Relaxed surfaces of Hf2GaC (P63/mmc)

Miller indices refer to the conventional cell with roughly a = 3.3 Å, c = 14.0 Å. A slab's termination, or an adsorbate's site, needn't be the most stable one. Unless it was free, the lattice is the bulk crystal's, which may come from another functional.

A (0001) slab with CO added as an adsorbate (C7Ga6Hf12O), relaxed in RPBE with the first 15 atoms held:
26
Lattice="0 5.7329 0 -4.9648 2.8664 0 0 0 26.8754" pbc="T T F"
Ga -3.31 1.911 6.27
Ga 0 1.911 6.27
Ga -1.655 4.777 6.27
Hf -1.655 0.955 8.514
Hf -3.31 3.822 8.514
Hf 0 3.822 8.514
C 0 0 9.791
C -1.655 2.866 9.791
C -3.31 5.733 9.791
Hf -3.31 1.911 11.043
Hf 0 1.911 11.043
Hf -1.655 4.777 11.043
Ga -1.655 0.955 13.332
Ga -3.31 3.822 13.332
Ga 0 3.822 13.332
Hf -3.301 1.906 15.55
Hf -4.963 4.775 15.628
Hf -1.652 4.777 15.628
C -4.921 2.841 16.831
C -1.669 2.856 16.832
C -3.308 5.75 16.832
Hf -3.303 3.768 18.147
Hf -4.915 6.709 18.147
Hf -1.727 0.997 18.171
C -3.217 1.857 19.416
O -4.342 2.507 19.778

A (0001) slab with CO added as an adsorbate (C7Ga6Hf12O), relaxed in RPBE with the first 15 atoms held:
26
Lattice="0 5.7329 0 -4.9648 2.8664 0 0 0 26.8754" pbc="T T F"
Ga -3.31 1.911 6.27
Ga 0 1.911 6.27
Ga -1.655 4.777 6.27
Hf -1.655 0.955 8.514
Hf -3.31 3.822 8.514
Hf 0 3.822 8.514
C 0 0 9.791
C -1.655 2.866 9.791
C -3.31 5.733 9.791
Hf -3.31 1.911 11.043
Hf 0 1.911 11.043
Hf -1.655 4.777 11.043
Ga -1.655 0.955 13.332
Ga -3.31 3.822 13.332
Ga 0 3.822 13.332
Hf -3.298 1.913 15.606
Hf -4.957 4.787 15.606
Hf -1.671 4.768 15.624
C -0.021 5.721 16.771
C -1.647 2.868 16.89
C -3.305 5.739 16.89
Hf -1.622 0.94 18.116
Hf -4.962 6.725 18.116
Hf -3.383 3.78 18.161
C -4.842 2.937 19.471
O -1.032 5.137 19.705
